Relaxed structures: P4/nmm BaHI(001) on P42/mnm TiO2(100)

3 cells of BaHI(001) on 5 of TiO2(100), with [100] along [010]; the film is strained by +4.5% and −2.7% in the plane and −0.7% along its normal. The learned potential PET-MAD placed the film on the substrate, for up to three pairs of terminations. DFT then relaxed up to 6 Å on each side of the interface, with the rest of the substrate held and the rest of the film rigid, and the same atoms of each slab alone.

The strained slab of P4/nmm BaHI(001) alone (18 Ba, 18 H and 18 I atoms), relaxed in r2SCAN+rVV10:
54
Lattice="0 4.5875 0 -14.787 0 0 0 0 33.6" pbc="T T F"
I -11.315 1.637 6.53
I -6.386 1.638 6.532
I -1.457 1.638 6.535
Ba -13.777 3.931 7.883
Ba -8.85 3.933 7.881
Ba -3.921 3.933 7.883
H -13.777 1.637 9.178
H -8.85 1.638 9.175
H -3.922 1.638 9.177
H -11.314 3.932 9.186
H -6.386 3.932 9.185
H -1.456 3.932 9.186
Ba -11.312 1.638 10.481
Ba -6.384 1.638 10.479
Ba -1.454 1.639 10.478
I -13.776 3.931 11.746
I -8.847 3.931 11.746
I -3.918 3.931 11.746
I -11.31 1.637 14.195
I -6.381 1.637 14.195
I -1.452 1.637 14.195
Ba -13.775 3.931 15.466
Ba -8.846 3.931 15.466
Ba -3.917 3.931 15.466
H -13.779 1.637 16.786
H -8.85 1.637 16.786
H -3.921 1.637 16.786
H -11.308 3.931 16.8
H -6.379 3.931 16.8
H -1.45 3.931 16.8
Ba -11.312 1.637 18.119
Ba -6.383 1.637 18.119
Ba -1.454 1.637 18.119
I -13.776 3.931 19.39
I -8.847 3.931 19.39
I -3.918 3.931 19.39
I -11.31 1.637 21.839
I -6.381 1.637 21.839
I -1.452 1.637 21.839
Ba -13.781 3.932 23.081
Ba -8.852 3.932 23.081
Ba -3.923 3.932 23.081
H -13.782 1.638 24.393
H -8.853 1.638 24.393
H -3.924 1.638 24.393
H -11.313 3.929 24.403
H -6.384 3.929 24.403
H -1.455 3.929 24.403
Ba -11.313 1.638 25.688
Ba -6.384 1.638 25.688
Ba -1.455 1.638 25.688
I -13.778 3.931 27.069
I -8.849 3.931 27.069
I -3.92 3.931 27.069
